Relaxed surfaces of Bi2Ga4O9 (Pbam)

Miller indices refer to the conventional cell with roughly a = 7.9 Å, b = 8.3 Å, c = 5.9 Å. A slab's termination, or an adsorbate's site, needn't be the most stable one. Unless it was free, the lattice is the bulk crystal's, which may come from another functional.

A (010) slab (8 Bi, 16 Ga and 36 O atoms), relaxed in PBEsol with the first 34 atoms held:
60
Lattice="5.9216 0 0 0 7.9084 0 0 0 32.4424" pbc="T T F"
O 1.43 6.895 11.702
O 4.491 6.895 11.702
O 1.43 2.941 12.401
O 4.491 2.941 12.401
Bi 0 1.362 12.703
Ga 2.961 6.737 12.764
O 2.961 4.994 13.355
O 0 5.144 13.584
O 2.961 0 14.136
Ga 1.526 3.954 14.136
Ga 4.395 3.954 14.136
O 0 2.765 14.689
O 2.961 2.914 14.918
Ga 2.961 1.171 15.509
Bi 0 6.546 15.57
O 1.43 4.967 15.872
O 4.491 4.967 15.872
O 1.43 1.013 16.571
O 4.491 1.013 16.571
Bi 0 2.592 16.873
Ga 2.961 5.125 16.934
O 2.961 6.869 17.525
O 0 6.719 17.753
Ga 1.526 0 18.306
Ga 4.395 0 18.306
O 2.961 3.954 18.306
O 0 1.189 18.859
O 2.961 1.04 19.087
Ga 2.961 2.783 19.678
Bi 0 5.316 19.739
O 1.43 6.895 20.041
O 4.491 6.895 20.041
O 1.43 2.941 20.741
O 4.491 2.941 20.741
Bi 0 5.973 7.322
O 1.465 4.703 7.864
O 4.456 4.703 7.864
Ga 2.961 5.188 8.776
O 2.961 7.095 9.089
O 0 6.92 9.266
Ga 1.51 0.026 10.07
Ga 4.411 0.026 10.07
O 0 1.184 10.508
O 2.961 1.237 10.526
O 2.961 4.503 10.47
Ga 2.961 2.918 11.314
Bi 0 5.239 11.394
Bi 0 1.285 21.049
Ga 2.961 6.872 21.128
O 0 5.138 21.935
O 2.961 5.192 21.917
O 2.961 0.549 21.972
Ga 1.51 3.98 22.372
Ga 4.411 3.98 22.372
O 0 2.966 23.177
O 2.961 3.141 23.353
Ga 2.961 1.234 23.667
O 1.465 0.749 24.579
O 4.456 0.749 24.579
Bi 0 2.019 25.121

A (001) slab (8 Bi, 16 Ga and 36 O atoms), relaxed in PBEsol with the first 20 atoms held:
60
Lattice="7.9084 0 0 0 8.3396 0 0 0 26.3032" pbc="T T F"
Ga 0 0 11.625
Ga 3.954 4.17 11.625
O 6.895 1.735 11.721
O 2.941 2.435 11.721
O 4.967 5.905 11.721
O 1.013 6.604 11.721
O 1.189 0.553 13.152
Bi 5.316 1.433 13.152
Bi 1.362 2.736 13.152
O 5.144 3.617 13.152
O 2.765 4.723 13.152
Bi 6.546 5.603 13.152
Bi 2.592 6.906 13.152
O 6.719 7.787 13.152
O 6.895 1.735 14.582
O 2.941 2.435 14.582
O 4.967 5.905 14.582
O 1.013 6.604 14.582
Ga 0 0 14.678
Ga 3.954 4.17 14.678
O 1.034 0.346 7.208
O 2.92 4.516 7.208
Bi 1.111 2.421 7.397
Bi 2.843 6.591 7.397
O 7.379 1.983 8.665
O 2.84 2.277 8.661
O 4.484 6.152 8.665
O 1.115 6.447 8.661
Ga 3.72 4.048 8.827
Ga 0.234 8.217 8.827
O 4.99 3.416 10.048
O 6.873 7.586 10.048
Ga 6.763 2.842 10.204
Ga 5.1 7.012 10.204
O 1.194 0.603 10.256
Ga 2.89 1.304 10.276
O 2.761 4.772 10.256
Ga 1.064 5.474 10.276
O 4.15 0.115 10.753
O 7.713 4.284 10.753
O 0.196 4.055 15.55
O 3.758 8.225 15.55
Ga 6.845 2.866 16.027
O 5.148 3.567 16.047
Ga 5.018 7.036 16.027
O 6.715 7.737 16.047
Ga 2.809 1.328 16.1
Ga 1.146 5.498 16.1
O 1.036 0.754 16.255
O 2.919 4.924 16.255
Ga 7.674 0.122 17.476
Ga 4.189 4.292 17.476
O 6.794 1.893 17.642
O 3.425 2.187 17.638
O 5.069 6.062 17.642
O 0.529 6.357 17.638
Bi 5.065 1.749 18.906
Bi 6.797 5.919 18.906
O 4.988 3.824 19.095
O 6.875 7.993 19.095

A (201) slab (16 Bi, 32 Ga and 72 O atoms), relaxed in PBEsol with the first 44 atoms held:
120
Lattice="8.3396 0 0 0 14.2409 0 0 0 27.7106" pbc="T T F"
O 3.617 2.068 11.556
O 0.553 9.189 11.556
Bi 1.433 1.972 11.7
Bi 2.736 9.093 11.7
O 5.905 3.355 12.204
O 0 5.191 12.211
O 2.435 7.027 12.218
O 6.604 10.476 12.204
O 4.17 12.311 12.211
O 1.735 14.147 12.218
Bi 5.603 1.289 12.722
Bi 6.906 8.41 12.722
O 7.787 1.193 12.866
O 4.723 8.314 12.866
Ga 4.17 6.384 13.008
Ga 0 13.505 13.008
O 3.389 4.614 13.076
O 0.781 11.734 13.076
Ga 6.967 4.541 13.185
Ga 5.542 11.661 13.185
O 1.735 2.285 13.807
O 2.435 9.405 13.807
O 5.905 5.901 13.904
O 6.604 13.022 13.904
Ga 2.797 3.645 14.526
Ga 1.372 10.766 14.526
O 7.558 3.573 14.635
O 4.951 10.693 14.635
Ga 0 1.802 14.703
Ga 4.17 8.923 14.703
O 3.617 6.993 14.844
O 0.553 14.113 14.844
Bi 1.433 6.897 14.988
Bi 2.736 14.017 14.988
O 6.604 1.16 15.492
O 4.17 2.995 15.499
O 1.735 4.831 15.507
O 5.905 8.28 15.492
O 0 10.116 15.499
O 2.435 11.951 15.507
Bi 5.603 6.214 16.011
Bi 6.906 13.334 16.011
O 7.787 6.118 16.154
O 4.723 13.238 16.154
O 1.89 6.232 7.52
O 2.28 13.352 7.52
O 4.877 0.676 8.052
O 7.633 7.796 8.052
Bi 2.449 4.081 8.246
Bi 1.721 11.201 8.246
O 0.313 4.217 8.259
Ga 0.007 6.134 8.268
O 3.857 11.338 8.259
Ga 4.163 13.254 8.268
Ga 1.676 0.349 8.7
Ga 2.494 7.47 8.7
O 2.404 2.009 9.01
O 1.766 9.129 9.01
O 6.65 5.488 9.127
O 5.859 12.608 9.127
O 8.335 0.609 9.278
O 4.175 7.729 9.278
O 4.847 3.358 9.531
O 7.663 10.478 9.531
Ga 4.248 1.493 9.606
Ga 8.262 8.614 9.606
Bi 6.993 3.513 9.763
Bi 5.517 10.633 9.763
Ga 5.549 6.74 9.926
O 0.97 6.827 9.882
O 3.2 13.947 9.882
Ga 6.961 13.86 9.926
O 2.454 4.467 10.413
O 1.716 11.587 10.413
O 5.864 0.941 10.656
O 6.645 8.061 10.656
Ga 1.446 5.765 11.31
Ga 2.724 12.886 11.31
Ga 4.137 3.974 11.35
O 4.926 5.735 11.353
Ga 0.033 11.095 11.35
O 7.583 12.855 11.353
Ga 5.615 2.421 16.401
O 0.756 2.451 16.357
Ga 8.306 4.212 16.36
Ga 6.894 9.541 16.401
O 3.413 9.572 16.357
Ga 4.203 11.332 16.36
O 2.476 0.125 17.055
O 1.694 7.245 17.055
O 6.624 3.72 17.298
O 5.886 10.84 17.298
Ga 1.379 1.446 17.784
O 5.139 1.359 17.828
O 7.37 8.48 17.828
Ga 2.791 8.567 17.784
Bi 2.823 4.673 17.948
Bi 1.347 11.794 17.948
Ga 0.078 6.693 18.104
Ga 4.092 13.813 18.104
O 0.677 4.829 18.18
O 3.493 11.949 18.18
O 0.005 0.457 18.432
O 4.165 7.577 18.432
O 2.48 2.698 18.584
O 1.689 9.819 18.584
O 6.574 6.177 18.7
O 5.936 13.298 18.7
Ga 6.664 0.717 19.011
Ga 5.846 7.837 19.011
Ga 4.177 2.052 19.443
Ga 8.332 9.173 19.443
O 4.483 3.969 19.452
Bi 6.619 4.105 19.464
O 8.027 11.09 19.452
Bi 5.891 11.226 19.464
O 3.463 0.39 19.658
O 0.707 7.51 19.658
O 6.059 1.954 20.191
O 6.45 9.075 20.191

A (211) slab (16 Bi, 32 Ga and 72 O atoms), relaxed in PBEsol with the first 49 atoms held:
120
Lattice="10.2281 0 0 3.3715 12.4816 0 0 0 26.2582" pbc="T T F"
Bi 7.94 5.833 10.852
O 3.822 1.954 10.974
Ga 9.576 11.925 10.978
Bi 2.203 0.176 11.33
Ga 9.605 2.333 11.26
Bi 11.34 8.48 11.43
O 8.457 10.569 11.38
Ga 3.938 6.323 11.5
O 9.721 6.702 11.787
Ga 7.338 9.212 11.783
Bi 5.603 2.823 11.908
O 2.186 6.713 12.024
Ga 11.055 5.233 12.121
O 2.892 9.567 12.098
O 5.586 9.802 12.062
Ga 12.688 11.531 12.169
O 6.185 0.785 12.28
O 9.584 3.874 12.318
O 9.123 0.963 12.392
O 2.294 4.019 12.471
O 5.057 6.195 12.91
O 7.82 8.372 13.348
O 11.22 11.428 13.428
O 10.758 8.517 13.501
O 3.93 11.606 13.54
Ga 7.655 0.86 13.651
O 7.222 2.824 13.722
Ga 9.288 7.158 13.698
O 4.529 2.589 13.758
O 7.928 5.678 13.796
Bi 4.512 9.568 13.911
Ga 2.776 3.179 14.037
O 10.622 5.689 14.033
Ga 6.176 6.068 14.319
O 1.657 1.822 14.439
Bi 9.003 3.911 14.389
Bi 7.912 12.215 14.49
Ga 10.738 10.058 14.56
Ga 0.538 0.466 14.842
O 6.292 10.437 14.846
Bi 2.174 6.558 14.968
O 9.014 1.056 15.121
O 8.986 10.448 15.083
O 6.321 0.821 15.157
Ga 5.888 2.785 15.228
Ga 7.627 8.968 15.181
O 2.756 4.52 15.339
O 6.156 7.61 15.378
O 5.694 4.699 15.451
O 7.366 4.025 7.175
O 4.246 0.301 7.326
O 10.844 4.161 7.498
O 7.535 7.521 7.488
O 7.444 0.793 7.582
O 4.507 7.198 7.685
O 8.073 10.264 7.673
Ga 9.334 12.055 7.708
Ga 7.719 5.675 7.769
O 10.54 10.584 7.914
Bi 0.799 2.276 8.284
Ga 7.385 2.497 8.267
Bi 4.668 4.641 8.297
Ga 6.681 11.182 8.356
O 11.644 7.125 8.574
Ga 3.096 7.799 8.646
Bi 9.104 8.7 8.565
O 2.881 2.887 8.699
Bi 12.259 11.523 8.724
Ga 10.919 5.469 8.75
Ga 5.948 7.81 8.788
Ga 4.175 1.422 8.969
O 5.638 2.788 8.969
O 9.102 5.903 9.026
O 6.33 5.821 9.115
O 5.679 9.727 9.067
O 2.825 9.534 9.193
O 2.623 0.123 9.269
O 5.483 0.104 9.476
O 8.895 2.519 9.492
O 11.333 4.621 10.305
O 3.971 4.83 10.337
O 4.336 7.716 10.275
O 7.454 7.963 10.311
O 1.108 1.976 10.602
Ga 4.263 9.696 10.571
O 11.332 11.391 10.648
Ga 2.596 3.453 10.669
O 3.796 11.602 10.667
O 9.094 7.795 15.469
O 11.311 9.709 16.277
O 4.183 9.469 16.391
O 4.569 12.342 16.42
O 7.359 12.288 16.506
O 4.482 2.734 16.585
O 7.344 2.964 16.553
O 3.773 6.529 16.606
O 11.285 6.482 16.78
Ga 5.93 10.989 16.792
Ga 4.181 4.618 16.927
O 8.69 5.305 16.918
Ga 9.492 6.919 17.044
O 7.281 9.488 17.045
Ga 7.028 4.691 17.131
Bi 8.001 0.951 17.262
Bi 5.289 7.86 17.448
Ga 12.836 9.677 17.428
Bi 1.629 2.659 17.576
Bi 9.306 10.102 17.637
Ga 4.504 1.198 17.705
O 5.629 5.321 18.037
Ga 2.426 6.493 18.046
O 6.11 0.581 18.247
O 12.56 11.318 18.187
O 2.749 4.688 18.29
O 9.504 8.177 18.345
Ga 3.981 12.194 18.286
O 10.269 1.487 18.461
O 2.887 8.182 18.543
O 5.33 11.004 18.544
O 2.952 1.534 18.619

A (100) slab (8 Bi, 16 Ga and 36 O atoms), relaxed in PBEsol with the first 30 atoms held:
60
Lattice="5.9216 0 0 0 8.3396 0 0 0 31.5063" pbc="T T F"
Bi 0 2.736 12.414
O 0 0.553 12.587
Ga 2.961 5.542 12.605
O 2.961 0.781 12.736
O 1.43 6.604 12.763
O 4.491 6.604 12.763
Ga 1.526 0 13.776
Ga 4.395 0 13.776
O 2.961 4.17 13.776
O 1.43 1.735 14.789
O 4.491 1.735 14.789
O 2.961 7.558 14.816
Ga 2.961 2.797 14.947
O 0 7.787 14.966
Bi 0 5.603 15.138
Bi 0 1.433 16.368
O 0 3.617 16.541
Ga 2.961 6.967 16.559
O 2.961 3.389 16.69
O 1.43 5.905 16.717
O 4.491 5.905 16.717
O 2.961 0 17.73
Ga 1.526 4.17 17.73
Ga 4.395 4.17 17.73
O 1.43 2.435 18.743
O 4.491 2.435 18.743
O 2.961 4.951 18.77
Ga 2.961 1.372 18.901
O 0 4.723 18.92
Bi 0 6.906 19.093
Bi 0 5.39 7.336
O 0 3.642 8.43
O 2.961 3.522 8.688
O 1.389 6.02 8.698
O 4.533 6.02 8.698
Ga 2.961 6.594 9.422
Ga 1.501 3.952 9.692
Ga 4.421 3.952 9.692
O 2.961 8.29 9.875
O 2.961 5.197 10.759
O 1.474 2.458 10.898
O 4.448 2.458 10.898
O 0 4.665 10.875
Ga 2.961 1.348 10.992
Bi 0 6.872 11.176
Bi 0 2.703 20.331
Ga 2.961 5.518 20.514
O 0 0.495 20.631
O 1.474 6.627 20.608
O 4.448 6.627 20.608
O 2.961 1.027 20.747
O 2.961 4.12 21.631
Ga 1.501 8.122 21.815
Ga 4.421 8.122 21.815
Ga 2.961 2.425 22.084
O 1.389 1.85 22.809
O 4.533 1.85 22.809
O 2.961 7.692 22.818
O 0 7.812 23.076
Bi 0 1.22 24.17

A (021) slab (16 Bi, 32 Ga and 72 O atoms), relaxed in PBEsol with the first 48 atoms held:
120
Lattice="7.9084 0 0 0 14.4849 0 0 0 27.1936" pbc="T T F"
Ga 3.954 1.153 11.066
Ga 0 8.395 11.066
O 6.869 6.773 11.253
O 4.994 14.015 11.253
Bi 6.546 3.226 11.359
O 1.013 4.972 11.355
Bi 5.316 10.468 11.359
O 2.941 12.214 11.355
O 3.954 7.222 11.892
O 0 14.465 11.892
O 4.967 2.231 12.43
Bi 2.592 3.976 12.425
O 6.895 9.473 12.43
Bi 1.362 11.219 12.425
O 2.914 0.43 12.531
O 1.04 7.672 12.531
Ga 0 6.049 12.718
Ga 3.954 13.292 12.718
Ga 1.171 0.77 13.014
O 1.013 2.633 13.001
Ga 2.783 8.012 13.014
O 2.941 9.876 13.001
O 6.719 4.483 13.145
O 5.144 11.726 13.145
O 1.189 5.12 14.049
O 2.765 12.362 14.049
Ga 5.125 1.591 14.179
O 6.895 6.97 14.192
Ga 6.737 8.833 14.179
O 4.967 14.212 14.192
Ga 0 3.554 14.475
Ga 3.954 10.796 14.475
O 6.869 1.931 14.663
O 4.994 9.173 14.663
O 1.013 0.13 14.764
Bi 5.316 5.627 14.769
O 2.941 7.373 14.764
Bi 6.546 12.869 14.769
O 3.954 2.381 15.301
O 0 9.623 15.301
O 6.895 4.631 15.839
Bi 1.362 6.377 15.834
O 4.967 11.874 15.839
Bi 2.592 13.619 15.834
O 1.04 2.83 15.94
O 2.914 10.073 15.94
Ga 0 1.208 16.127
Ga 3.954 8.45 16.127
O 1.231 0.047 7.102
O 2.723 7.289 7.102
O 6.74 2.394 7.328
O 5.123 9.636 7.328
O 4.803 4.596 7.622
O 7.06 11.838 7.622
O 3.336 2.365 7.827
Ga 6.519 4.091 7.787
O 0.618 9.607 7.827
Ga 5.344 11.334 7.787
Bi 5.221 0.999 7.898
Ga 3.796 6.109 7.934
Bi 6.641 8.242 7.898
Ga 0.158 13.352 7.934
Bi 1.505 1.55 8.539
O 7.629 5.249 8.477
Bi 2.449 8.792 8.539
O 4.233 12.491 8.477
O 4.884 7.183 9.045
O 6.979 14.425 9.045
O 2.708 5.084 9.058
O 1.246 12.327 9.058
Ga 3.847 3.577 9.27
Ga 0.107 10.819 9.27
O 2.916 0.265 9.602
Ga 1.063 5.668 9.632
O 1.038 7.507 9.602
Ga 2.892 12.91 9.632
O 5.176 2.071 9.727
O 6.686 9.314 9.727
O 5.015 4.584 10.604
O 6.848 11.826 10.604
O 2.782 2.718 10.663
O 1.172 9.961 10.663
Ga 5.128 6.469 10.752
Ga 6.735 13.712 10.752
Ga 2.78 3.134 16.442
Ga 1.174 10.376 16.442
O 5.126 6.885 16.531
O 6.737 14.127 16.531
O 2.894 5.019 16.59
O 1.06 12.262 16.59
O 1.222 0.289 17.467
O 2.732 7.532 17.467
O 6.87 2.096 17.591
Ga 6.846 3.935 17.561
O 4.992 9.338 17.591
Ga 5.017 11.178 17.561
Ga 4.061 6.026 17.924
Ga 7.801 13.269 17.924
O 3.025 2.42 18.149
O 5.2 4.519 18.136
O 0.93 9.663 18.149
O 6.662 11.761 18.136
Bi 5.459 0.811 18.654
O 0.279 4.355 18.717
Bi 6.403 8.053 18.654
O 3.675 11.597 18.717
Bi 1.267 1.361 19.296
Ga 4.112 3.494 19.259
Bi 2.687 8.604 19.296
Ga 7.75 10.736 19.259
Ga 1.39 5.512 19.407
O 4.572 7.238 19.366
Ga 2.564 12.754 19.407
O 7.291 14.48 19.366
O 3.106 5.007 19.571
O 0.848 12.25 19.571
O 1.169 7.209 19.866
O 2.785 14.452 19.866
O 5.185 2.314 20.091
O 6.678 9.556 20.091

A (131) slab (20 Bi, 40 Ga and 90 O atoms), relaxed in PBEsol with the first 54 atoms held:
150
Lattice="9.8797 0 0 0.7681 16.4853 0 0 0 26.3977" pbc="T T F"
O 0.942 10.625 11.011
Bi 7.421 0.81 11.177
Bi 1.475 14.592 11.251
Ga 2.25 3.23 11.419
O 1.668 8.024 11.43
Ga 2.635 11.473 11.419
O 3.595 14.916 11.411
O 2.223 1.307 11.641
O 4.501 12.191 11.638
Ga 7.552 13.826 11.63
Ga 3.618 0.106 11.66
O 4.833 5.625 12.026
O 8.595 15.339 11.974
Ga 9.042 4.373 12.34
O 0.558 3.172 12.358
Ga 5.877 7.138 12.37
O 8.928 8.773 12.361
Ga 0.531 1.249 12.581
O 9.834 6.049 12.588
Ga 0.915 9.492 12.581
O 1.881 12.941 12.57
Bi 2.075 6.373 12.748
Bi 5.24 3.669 12.823
O 2.607 10.34 12.989
O 1.336 15.786 13.083
O 4.556 0.195 13.199
O 3.119 3.65 13.184
O 4.94 8.438 13.199
O 6.761 13.225 13.214
O 8.543 1.09 13.315
O 7.273 6.536 13.409
Bi 7.805 10.503 13.649
Bi 4.64 13.207 13.574
O 7.999 3.935 13.828
Ga 8.965 7.384 13.817
O 9.926 10.827 13.809
Ga 9.349 15.627 13.817
O 0.952 8.102 14.036
Ga 4.002 9.737 14.028
O 9.321 13.703 14.039
Ga 0.837 12.503 14.058
O 1.284 1.537 14.424
O 5.046 11.25 14.372
Ga 5.493 0.284 14.738
Ga 2.328 3.049 14.768
O 5.378 4.684 14.759
O 7.657 15.569 14.756
O 6.284 1.96 14.986
Ga 7.245 5.403 14.979
O 8.211 8.852 14.968
Ga 7.629 13.645 14.979
Bi 8.405 2.284 15.146
Bi 2.459 16.065 15.221
O 8.937 6.251 15.387
O 7.239 10.796 6.766
O 2 14.004 7.344
O 5.644 0.508 7.586
O 9.028 1.527 7.864
Ga 7.351 9.395 7.878
O 7.459 13.72 7.872
Bi 2.392 12.011 7.997
Ga 3.025 15.294 8.048
Ga 7.282 1.205 8.067
Ga 6.886 12.003 8.077
O 7.833 7.7 8.305
O 10.199 11.993 8.413
O 1.871 0.438 8.533
O 3.471 4.657 8.462
O 5.59 9.049 8.501
O 4.634 14.632 8.53
Bi 9.312 14.205 8.597
Bi 1.388 5.043 8.685
Bi 4.288 2.326 8.806
O 6.551 2.758 8.887
O 1.292 7.393 8.854
O 5.289 11.952 9.04
Ga 6.187 15.668 8.979
Ga 0.45 1.47 9.162
Ga 6.005 7.314 9.207
O 5.967 5.454 9.281
O 8.12 16.07 9.284
O 7.828 10.672 9.402
O 1.439 2.97 9.583
Ga 7.356 4.324 9.692
O 8.957 5.315 9.747
Ga 2.61 8.234 9.838
O 4.149 7.214 9.879
O 2.687 12.849 9.899
O 3.253 10.048 9.964
Ga 9.462 11.315 10.002
Ga 4.173 5.3 10.114
O 4.709 0.544 10.184
Bi 9.105 7.447 10.194
Ga 4.586 13.482 10.172
Bi 5.39 10.17 10.357
O 8.903 13.058 10.535
O 6.227 14.353 10.493
O 4.161 3.351 10.732
O 9.55 0.809 10.771
O 2.195 5.183 10.829
O 6.761 7.765 10.861
O 7.598 3.636 11.367
O 2.282 13.239 15.031
O 3.118 9.11 15.536
O 7.685 11.693 15.569
O 10.209 16.066 15.627
O 5.719 13.525 15.666
O 3.653 2.523 15.905
O 0.977 3.817 15.863
Bi 4.49 6.705 16.04
Ga 5.294 3.393 16.226
Bi 0.775 9.429 16.204
O 5.17 16.332 16.213
Ga 5.707 11.575 16.284
Ga 0.418 5.561 16.395
O 6.626 6.827 16.434
O 7.192 4.027 16.499
O 5.731 9.662 16.519
Ga 7.27 8.642 16.56
O 0.923 11.561 16.65
Ga 2.524 12.552 16.705
O 8.441 13.906 16.814
O 2.052 6.204 16.995
O 1.759 0.806 17.113
O 3.912 11.422 17.116
Ga 3.875 9.562 17.191
Ga 9.429 15.405 17.235
Ga 3.693 1.208 17.419
O 4.591 4.924 17.357
O 8.587 9.482 17.544
O 3.329 14.118 17.511
Bi 5.591 14.549 17.592
Bi 8.492 11.832 17.712
Bi 0.568 2.67 17.8
O 5.246 2.243 17.868
O 4.29 7.827 17.897
O 6.409 12.218 17.935
O 8.009 16.438 17.865
O 9.56 4.882 17.985
O 2.047 9.175 18.093
Ga 6.855 1.582 18.349
Ga 2.993 4.873 18.321
Ga 2.598 15.671 18.331
Bi 7.487 4.865 18.4
O 2.421 3.155 18.526
Ga 2.529 7.481 18.52
O 0.851 15.349 18.534
O 4.236 16.368 18.811
O 7.88 2.871 19.053
O 2.64 6.08 19.632

A (111) slab (12 Bi, 24 Ga and 54 O atoms), relaxed in PBEsol with the first 34 atoms held:
90
Lattice="9.8797 0 0 3.5493 9.5926 0 0 0 26.826" pbc="T T F"
O 10.438 9.52 11.197
Bi 1.691 0.59 11.351
Bi 7.421 6.884 11.354
O 12.103 7.546 11.508
O 9.449 0.755 11.673
O 4.449 1.323 12.088
Ga 3.618 6.516 12.125
O 5.388 4.108 12.28
Ga 3.696 3.169 12.351
Ga 10.41 7.966 12.351
O 1.829 2.438 12.52
O 2.827 4.94 12.747
Bi 10.586 4.58 12.771
O 7.827 5.588 13.023
O 8.543 8.195 13.066
Ga 8.658 1.026 13.345
O 7.721 2.566 13.413
O 4.556 7.362 13.413
Ga 6.784 4.106 13.481
O 10.448 6.529 13.76
O 11.164 9.136 13.803
O 2.735 0.191 14.079
Bi 4.856 0.552 14.055
O 3.733 2.694 14.306
O 10.054 1.023 14.546
Ga 1.866 1.962 14.475
Ga 8.581 6.758 14.475
O 10.993 3.809 14.738
Ga 5.493 8.208 14.701
O 5.993 4.377 15.153
O 6.889 7.178 15.318
Bi 3.872 4.541 15.475
Bi 11.57 7.841 15.472
O 8.553 5.204 15.629
O 1.886 0.032 7.261
Bi 5.279 2.768 7.7
O 3.252 3.201 7.695
O 7.902 3.736 7.877
O 8.88 6.569 8.188
Ga 6.785 8.93 8.268
Ga 0.601 0.595 8.396
O 5.471 4.773 8.377
Ga 7.412 5.508 8.383
O 6.342 7.197 8.5
Bi 4.089 6.82 8.61
O 8.692 0.886 8.768
O 11.721 7.55 8.932
O 4.403 0.386 9.123
Ga 2.305 3.448 9.228
Ga 10.313 6.393 9.288
O 10.769 4.575 9.549
O 1.351 1.848 9.605
Bi 8.547 2.935 9.679
O 4.171 8.753 9.674
O 6.152 2.481 9.771
Ga 12.084 8.993 10.224
O 7.271 4.997 10.292
Ga 5.411 4.349 10.387
O 3.687 3.447 10.458
Ga 5.466 0.918 10.572
O 4.603 6.135 10.572
O 9.527 6.778 11.014
O 9.464 7.946 15.812
Ga 9.976 4.214 16.254
O 4.508 8.589 16.254
Ga 10.031 0.783 16.439
O 1.876 1.685 16.368
O 8.171 0.134 16.534
Ga 6.907 5.731 16.603
Bi 6.895 2.197 17.147
O 9.29 2.65 17.055
O 4.211 3.284 17.221
O 4.941 5.971 17.152
O 4.673 0.556 17.277
Ga 8.678 8.331 17.538
Ga 3.257 1.684 17.598
O 11.038 4.745 17.703
O 7.27 7.174 17.894
O 6.75 4.246 18.058
Bi 5.023 7.904 18.216
O 12.649 7.527 18.326
O 9.971 0.358 18.449
Ga 4.961 4.537 18.43
Ga 11.579 9.217 18.443
Ga 2.326 5.794 18.558
O 10.111 8.155 18.638
O 7.54 1.396 18.949
O 2.31 1.931 19.131
Bi 10.162 2.364 19.126
O 3.677 5.099 19.565

A (311) slab (20 Bi, 40 Ga and 90 O atoms), relaxed in PBEsol with the first 60 atoms held:
150
Lattice="10.2281 0 0 -0.0568 16.503 0 0 0 26.8132" pbc="T T F"
O 9.749 3.611 11.246
O 2.214 3.835 11.168
Ga 0.567 0.312 11.261
O 7.928 12.369 11.322
O 6.349 0.737 11.472
O 0.394 12.424 11.553
O 9.043 0.792 11.703
O 7.222 9.55 11.779
Ga 6.176 12.849 11.764
O 4.529 9.327 11.857
Ga 2.776 9.958 12.022
Ga 7.655 7.607 12.073
Ga 7.627 15.859 12.073
O 7.849 5.685 12.208
Bi 9.003 10.743 12.233
O 0.558 5.881 12.285
Bi 2.174 13.451 12.311
O 6.156 14.56 12.518
O 9.094 14.731 12.642
O 1.686 0.448 12.669
O 4.449 2.668 12.697
O 1.657 8.7 12.669
O 7.387 2.839 12.82
Bi 1.14 3.948 13.028
Bi 4.54 6.656 13.106
O 2.756 11.518 13.054
O 5.694 11.714 13.13
Ga 5.916 1.54 13.266
Ga 0.538 7.441 13.316
Ga 5.888 9.792 13.266
O 9.014 8.072 13.481
O 4.557 0.104 13.636
Ga 7.367 4.55 13.575
O 6.321 7.849 13.56
O 2.921 4.975 13.786
O 7.25 0.159 13.867
O 5.614 5.03 14.016
Ga 2.805 0.584 14.078
O 3.794 13.788 14.092
O 1.1 13.565 14.171
Ga 9.576 14.196 14.336
Ga 4.255 3.594 14.387
Ga 4.227 11.845 14.387
O 4.42 9.923 14.522
Bi 5.574 14.981 14.547
Bi 9.031 1.186 14.624
O 7.358 10.119 14.599
O 2.785 2.295 14.832
O 5.723 2.466 14.956
O 8.486 4.686 14.983
O 1.02 6.906 15.011
O 8.457 12.937 14.983
O 3.958 7.077 15.134
Bi 7.94 8.186 15.342
Bi 1.112 10.894 15.42
O 9.556 15.755 15.367
O 2.266 15.951 15.444
Ga 2.488 5.778 15.579
Ga 7.338 11.679 15.63
Ga 2.46 14.029 15.579
O 1.038 0.515 7.431
O 7.533 14.132 7.701
Bi 9.23 5.554 7.841
O 8.981 7.633 8.053
O 1.172 10.573 8.094
Ga 9.912 1.434 8.19
O 2.314 3.187 8.434
O 9.661 3.235 8.406
Bi 1.278 14.885 8.358
O 4.199 10.528 8.463
O 8.349 0.713 8.715
Ga 2.485 1.386 8.672
Ga 2.53 9.544 8.759
Bi 7.632 12.431 8.778
Ga 7.357 15.641 8.754
O 5.62 16.078 8.756
O 2.91 16.064 8.866
O 3.749 8.023 9.229
O 9.662 12.952 9.163
O 0.54 5.473 9.425
O 1.292 8.186 9.449
O 2.285 13.078 9.407
Ga 9.688 8.519 9.483
Ga 3.746 11.994 9.463
O 7.992 5.108 9.553
Ga 0.762 11.61 9.586
Ga 0.932 3.485 9.661
O 0.874 1.484 9.883
Bi 5.503 9.11 9.911
O 3.973 1.645 9.965
O 5.352 12.618 10.135
O 9.585 10.251 10.198
Bi 2.353 6.619 10.277
O 2.467 10.71 10.398
O 7.825 14.844 10.402
O 0.553 15.147 10.411
Ga 6.479 5.472 10.487
Bi 4.538 16.157 10.455
O 4.905 4.681 10.581
Bi 7.938 2.302 10.683
O 6.16 7.218 10.848
O 9.131 7.425 10.883
Ga 9.396 13.852 10.946
Ga 3.949 3.156 10.989
Ga 9.396 5.506 10.98
O 1.088 4.311 15.755
Ga 3.962 8.778 15.91
O 2.893 12.125 15.868
O 5.588 12.296 15.912
O 3.861 4.401 16.184
O 9.734 9.221 16.163
Ga 9.663 4.912 16.339
O 2.238 9.295 16.301
O 7.848 1.367 16.446
O 0.265 1.535 16.523
Ga 6.09 1.977 16.642
Bi 2.071 2.742 16.85
Bi 5.585 5.557 16.807
Ga 0.987 7.842 16.843
O 3.955 14.489 16.799
Ga 0.613 16.097 16.992
O 9.517 6.603 17.088
O 5.422 8.619 17.051
O 1.079 14.212 17.125
Ga 3.528 16.236 17.138
O 5.22 0.488 17.19
O 2.321 6.592 17.256
O 7.762 10.906 17.251
O 0.623 11.323 17.397
O 6.116 3.599 17.519
Bi 7.524 15.381 17.463
O 8.57 13.603 17.652
O 9.317 3.756 17.757
Bi 4.555 12.621 17.807
Ga 9.069 1.763 17.906
O 2.142 0.399 17.951
Ga 9.499 10.048 18.049
Ga 0.001 12.933 17.963
Ga 6.44 9.669 18.099
O 9.32 16.353 18.222
O 0.336 8.564 18.586
O 6.259 13.744 18.595
Ga 7.629 3.91 18.655
O 7.163 5.689 18.676
O 7.959 8.817 18.716
Ga 7.521 12.278 18.725
Bi 9.047 7.045 19.107
O 5.964 11.148 19.067
O 7.898 2.22 19.268
O 9.244 11.743 19.271
